Relaxed point defects in SrSnN2 (Pna21)

Each is one defect in a periodic cell, named by the atoms that it adds and removes. Nearby atoms may have rearranged, and its site needn't be the most stable one. Unless it was free, the lattice is the bulk crystal's, which may come from another functional.

One N vacancy (N79Sn40Sr40, charge +1), relaxed in r2SCAN:
159
Lattice="5.9027 8.4157 -11.3862 5.9027 -8.4157 -11.3862 -11.8054 8.4157 -5.6931" pbc="T T T"
Sr 2.619 5.224 -25.627
Sr -0.235 7.317 -25.619
N 5.754 3.441 -23.418
N 2.361 5.539 -23.063
N -0.575 7.068 -23.091
Sr 3.292 3.167 -22.771
Sr -2.602 11.6 -22.789
Sn 0.339 5.258 -22.64
Sn -2.596 7.345 -22.647
Sr 0.235 9.455 -22.606
N 9.13 -0.77 -20.576
N 0.156 4.985 -20.58
N 6.044 4.999 -20.579
N -2.753 7.639 -20.586
N 3.063 7.649 -20.589
N 0.573 1.331 -20.188
N 6.532 1.333 -20.215
N -2.38 2.883 -20.208
N 3.547 2.866 -20.204
N -2.361 11.286 -20.22
N 0.571 9.754 -20.111
Sr 2.62 5.239 -19.93
Sr -3.293 5.26 -19.933
Sr -0.318 7.353 -19.869
Sr -3.302 13.649 -19.934
Sn 8.554 1.041 -19.788
Sn 2.605 1.064 -19.786
Sn -0.348 3.147 -19.794
Sn 5.577 3.141 -19.807
Sn -3.278 9.471 -19.799
N -3.148 0.804 -17.746
N 2.802 0.793 -17.728
N 8.748 0.788 -17.725
N -0.163 3.431 -17.735
N 5.779 3.411 -17.748
N -3.088 9.198 -17.738
N 8.265 -2.866 -17.364
N 5.306 -1.326 -17.356
N 2.365 5.536 -17.355
N -3.535 5.551 -17.353
N -3.538 13.951 -17.355
N -0.64 -1.291 -17.294
Sr -5.619 1.04 -17.288
N -0.573 7.084 -17.323
N 5.314 7.076 -17.338
Sr 6.272 1.03 -17.083
Sr 0.353 1.056 -17.077
Sr -2.615 3.182 -17.094
Sr 3.319 3.171 -17.079
Sr -5.551 9.447 -17.082
Sr 0.338 9.469 -17.075
Sr -2.623 11.579 -17.073
Sn 6.237 -3.133 -16.952
Sn 6.245 5.257 -16.96
Sn -5.565 13.671 -16.958
Sn 3.28 -1.05 -16.938
Sn -5.561 5.284 -16.936
Sn 0.338 5.261 -16.935
Sn 3.281 7.35 -16.937
Sn -2.606 7.36 -16.94
N 0.072 -3.383 -14.858
N 6.061 -3.406 -14.89
N 3.091 -0.776 -14.879
N -3.036 -0.727 -14.899
N -5.745 4.99 -14.87
N 0.134 4.981 -14.875
N 6.05 4.962 -14.901
N -2.796 7.644 -14.882
N 3.082 7.632 -14.877
N -5.761 13.397 -14.89
N 0.563 1.328 -14.489
N 6.495 1.319 -14.512
N -2.389 2.884 -14.506
N 3.526 2.869 -14.501
N -5.323 9.746 -14.51
N 0.585 9.765 -14.492
N -2.374 11.285 -14.504
Sr -0.464 -0.988 -14.251
Sr 5.554 7.339 -14.285
Sr 2.546 -3.142 -14.221
Sr 5.538 -1.034 -14.224
Sr 2.598 5.239 -14.222
Sr -3.276 5.272 -14.224
Sr -6.255 7.384 -14.228
Sr -0.334 7.385 -14.237
Sn 5.541 -5.23 -14.107
Sn -3.42 1.144 -14.098
Sn 2.598 1.059 -14.09
Sn -6.144 3.121 -14.1
Sn -0.349 3.142 -14.082
Sn 5.56 3.126 -14.104
Sn -3.296 9.476 -14.09
Sn 2.618 9.487 -14.099
Sn -6.25 11.551 -14.092
Sn -0.351 11.574 -14.091
N -3.267 0.782 -12.057
N 5.738 -4.963 -12.039
N 2.803 0.791 -12.03
N -6.018 3.407 -12.032
N -0.178 3.427 -12.024
N 5.758 3.413 -12.043
N -3.104 9.2 -12.032
N 2.843 9.208 -12.038
N -6.052 11.832 -12.036
N -0.632 -1.3 -11.677
N -3.536 5.545 -11.651
N -6.497 7.084 -11.655
N -0.582 7.09 -11.654
N 5.339 7.075 -11.682
N 2.342 -2.853 -11.646
N 5.31 -1.326 -11.638
N 2.367 5.545 -11.64
Sr 3.282 -5.224 -11.391
Sr 0.361 1.046 -11.37
Sr -2.654 3.166 -11.38
Sr 3.304 3.17 -11.377
Sr -5.562 9.449 -11.375
Sr 0.358 9.46 -11.404
Sr -8.517 11.594 -11.4
Sn 0.309 -3.117 -11.256
Sn -2.667 -1.047 -11.263
Sn -8.529 7.357 -11.254
Sn 3.312 7.354 -11.256
Sn 3.281 -1.05 -11.238
Sn -5.563 5.278 -11.248
Sn 0.33 5.272 -11.243
Sn -2.612 7.36 -11.247
N 3.08 -0.783 -9.174
N -5.768 4.998 -9.188
N 0.149 5.001 -9.18
N -8.735 7.632 -9.19
N -2.814 7.638 -9.188
N 3.631 -5.587 -8.827
N 0.567 1.339 -8.797
N -2.379 2.884 -8.812
N 3.525 2.875 -8.8
Sr 2.621 -3.181 -8.556
Sr 2.625 5.263 -8.552
Sr -0.359 -1.031 -8.531
Sr -3.306 5.259 -8.529
Sr -6.27 7.383 -8.517
Sr -0.364 7.389 -8.544
Sn -3.29 1.074 -8.38
Sn 2.595 1.064 -8.39
Sn -6.251 3.167 -8.372
Sn -0.348 3.159 -8.397
Sn -9.208 9.488 -8.426
N -3.082 0.79 -6.325
N 2.778 0.788 -6.328
N -0.167 3.437 -6.335
N -6.07 3.454 -6.317
N 2.368 -2.874 -5.982
N -3.579 5.567 -5.955
Sr 0.312 1.049 -5.679
Sr -2.631 3.195 -5.687
Sn -8.587 7.379 -5.573
Sn -5.606 5.304 -5.532
N 0.54 1.333 -3.054
N -2.389 2.904 -3.115
